Relaxed structures from a DFT study of Si2 adsorbed on Ir(211)

They can include metastable forms and reference structures, such as a clean host or a free molecule. Learned potentials proposed many of the starting structures, and made any amorphous part.

A slab (Ir72Si2), relaxed in rev-vdW-DF2 with the first 36 atoms held:
74
Lattice="10.5678 0 0 -2.1136 10.3543 0 0 0 22.5" pbc="T T F"
Ir 9.511 0.863 6
Ir 7.397 2.589 6
Ir 5.284 4.314 6
Ir 3.17 6.04 6
Ir 1.057 7.766 6
Ir -1.057 9.492 6
Ir 3.523 0 6.788
Ir 1.409 1.726 6.788
Ir -0.705 3.451 6.788
Ir 7.75 5.177 6.788
Ir 5.636 6.903 6.788
Ir 3.523 8.629 6.788
Ir 5.988 0.863 7.575
Ir 3.875 2.589 7.575
Ir 1.761 4.314 7.575
Ir -0.352 6.04 7.575
Ir 8.102 7.766 7.575
Ir 5.988 9.492 7.575
Ir 0 0 8.363
Ir 8.454 1.726 8.363
Ir 6.341 3.451 8.363
Ir 4.227 5.177 8.363
Ir 2.114 6.903 8.363
Ir 0 8.629 8.363
Ir 2.466 0.863 9.151
Ir 0.352 2.589 9.151
Ir 8.806 4.314 9.151
Ir 6.693 6.04 9.151
Ir 4.579 7.766 9.151
Ir 2.466 9.492 9.151
Ir 7.045 0 9.938
Ir 4.932 1.726 9.938
Ir 2.818 3.451 9.938
Ir 0.705 5.177 9.938
Ir -1.409 6.903 9.938
Ir 7.045 8.629 9.938
Ir 9.501 0.839 10.705
Ir 7.382 2.575 10.722
Ir 5.266 4.305 10.703
Ir 3.153 6.024 10.713
Ir 1.044 7.751 10.715
Ir -1.066 9.478 10.711
Ir 1.395 1.703 11.45
Ir 9.835 3.415 11.454
Ir 7.728 5.149 11.477
Ir 5.617 6.879 11.455
Ir 3.499 8.605 11.462
Ir 1.387 10.325 11.462
Ir 1.768 4.318 12.245
Ir 5.987 0.865 12.253
Ir 3.89 2.587 12.257
Ir -0.356 6.047 12.252
Ir 8.107 7.768 12.252
Ir 5.985 9.504 12.255
Ir 4.21 5.176 13.125
Ir 2.112 6.904 13.147
Ir -2.113 10.352 13.145
Ir 8.489 1.727 13.164
Ir 6.329 3.47 13.161
Ir -0.011 8.618 13.159
Ir 2.414 0.83 13.773
Ir 0.371 2.579 13.781
Ir 4.551 7.727 13.776
Ir 2.449 9.465 13.786
Ir 8.909 4.314 13.862
Ir 6.64 6.1 13.86
Ir 4.821 1.641 14.526
Ir 2.772 3.373 14.495
Ir 0.728 5.122 14.508
Ir 9.129 6.883 14.515
Ir 6.985 8.607 14.501
Ir 4.881 10.247 14.54
Si 7.087 2.194 15.149
Si 7.246 4.59 15.548

A slab (Ir72Si2), relaxed in rev-vdW-DF2 with the first 36 atoms held:
74
Lattice="10.5678 0 0 -2.1136 10.3543 0 0 0 22.5" pbc="T T F"
Ir 9.511 0.863 6
Ir 7.397 2.589 6
Ir 5.284 4.314 6
Ir 3.17 6.04 6
Ir 1.057 7.766 6
Ir -1.057 9.492 6
Ir 3.523 0 6.788
Ir 1.409 1.726 6.788
Ir -0.705 3.451 6.788
Ir 7.75 5.177 6.788
Ir 5.636 6.903 6.788
Ir 3.523 8.629 6.788
Ir 5.988 0.863 7.575
Ir 3.875 2.589 7.575
Ir 1.761 4.314 7.575
Ir -0.352 6.04 7.575
Ir 8.102 7.766 7.575
Ir 5.988 9.492 7.575
Ir 0 0 8.363
Ir 8.454 1.726 8.363
Ir 6.341 3.451 8.363
Ir 4.227 5.177 8.363
Ir 2.114 6.903 8.363
Ir 0 8.629 8.363
Ir 2.466 0.863 9.151
Ir 0.352 2.589 9.151
Ir 8.806 4.314 9.151
Ir 6.693 6.04 9.151
Ir 4.579 7.766 9.151
Ir 2.466 9.492 9.151
Ir 7.045 0 9.938
Ir 4.932 1.726 9.938
Ir 2.818 3.451 9.938
Ir 0.705 5.177 9.938
Ir -1.409 6.903 9.938
Ir 7.045 8.629 9.938
Ir 9.509 0.834 10.683
Ir 7.389 2.578 10.71
Ir 5.256 4.307 10.683
Ir 3.149 6.025 10.716
Ir 1.048 7.755 10.716
Ir -1.068 9.468 10.716
Ir 1.392 1.698 11.455
Ir 9.836 3.43 11.472
Ir 7.734 5.146 11.472
Ir 5.613 6.88 11.455
Ir 3.511 8.613 11.47
Ir 1.396 10.34 11.47
Ir 5.988 0.862 12.26
Ir 3.888 2.579 12.262
Ir 1.764 4.324 12.26
Ir -0.356 6.035 12.256
Ir 8.111 7.77 12.26
Ir 5.977 9.502 12.262
Ir 0.008 0.003 13.123
Ir 8.499 1.708 13.09
Ir 6.315 3.491 13.09
Ir 4.229 5.186 13.123
Ir 2.115 6.895 13.154
Ir -0.007 8.628 13.154
Ir 2.438 0.862 13.776
Ir 0.376 2.587 13.786
Ir 6.687 6.062 13.786
Ir 4.584 7.738 13.776
Ir 2.408 9.421 13.823
Ir 8.779 4.28 13.917
Ir 2.77 3.399 14.507
Ir 0.658 5.101 14.505
Ir 9.094 6.842 14.505
Ir 7.004 8.57 14.507
Ir 4.882 1.787 14.616
Ir 5.002 10.318 14.616
Si 7.302 2.471 15.031
Si 3.033 10.186 15.953

A slab (Ir72Si2), relaxed in rev-vdW-DF2 with the first 36 atoms held:
74
Lattice="10.5678 0 0 -2.1136 10.3543 0 0 0 22.5" pbc="T T F"
Ir 9.511 0.863 6
Ir 7.397 2.589 6
Ir 5.284 4.314 6
Ir 3.17 6.04 6
Ir 1.057 7.766 6
Ir -1.057 9.492 6
Ir 3.523 0 6.788
Ir 1.409 1.726 6.788
Ir -0.705 3.451 6.788
Ir 7.75 5.177 6.788
Ir 5.636 6.903 6.788
Ir 3.523 8.629 6.788
Ir 5.988 0.863 7.575
Ir 3.875 2.589 7.575
Ir 1.761 4.314 7.575
Ir -0.352 6.04 7.575
Ir 8.102 7.766 7.575
Ir 5.988 9.492 7.575
Ir 0 0 8.363
Ir 8.454 1.726 8.363
Ir 6.341 3.451 8.363
Ir 4.227 5.177 8.363
Ir 2.114 6.903 8.363
Ir 0 8.629 8.363
Ir 2.466 0.863 9.151
Ir 0.352 2.589 9.151
Ir 8.806 4.314 9.151
Ir 6.693 6.04 9.151
Ir 4.579 7.766 9.151
Ir 2.466 9.492 9.151
Ir 7.045 0 9.938
Ir 4.932 1.726 9.938
Ir 2.818 3.451 9.938
Ir 0.705 5.177 9.938
Ir -1.409 6.903 9.938
Ir 7.045 8.629 9.938
Ir 9.475 0.859 10.681
Ir 7.38 2.577 10.714
Ir 5.276 4.295 10.714
Ir 3.174 6.004 10.681
Ir 1.057 7.742 10.679
Ir -1.08 9.487 10.679
Ir 1.39 1.696 11.475
Ir 9.844 3.433 11.466
Ir 7.732 5.155 11.471
Ir 5.622 6.88 11.465
Ir 3.497 8.604 11.475
Ir 1.384 10.324 11.497
Ir 5.98 0.864 12.264
Ir 3.877 2.581 12.264
Ir 1.771 4.321 12.265
Ir -0.357 6.047 12.258
Ir 8.11 7.763 12.258
Ir 5.993 9.502 12.265
Ir 10.531 0.048 13.068
Ir 8.45 1.748 13.142
Ir 4.25 5.178 13.142
Ir 2.167 6.877 13.068
Ir 0.009 8.641 13.055
Ir 6.339 3.449 13.154
Ir 0.339 2.603 13.788
Ir 8.805 4.32 13.797
Ir 6.699 6.04 13.797
Ir 4.596 7.756 13.787
Ir 2.42 0.839 13.924
Ir 2.451 9.442 13.924
Ir 4.867 1.646 14.512
Ir 2.758 3.393 14.508
Ir 0.692 5.14 14.531
Ir 7.011 8.609 14.531
Ir 4.886 10.284 14.508
Ir -1.379 6.941 14.585
Si 1.05 7.546 15.075
Si -1.273 9.442 15.077
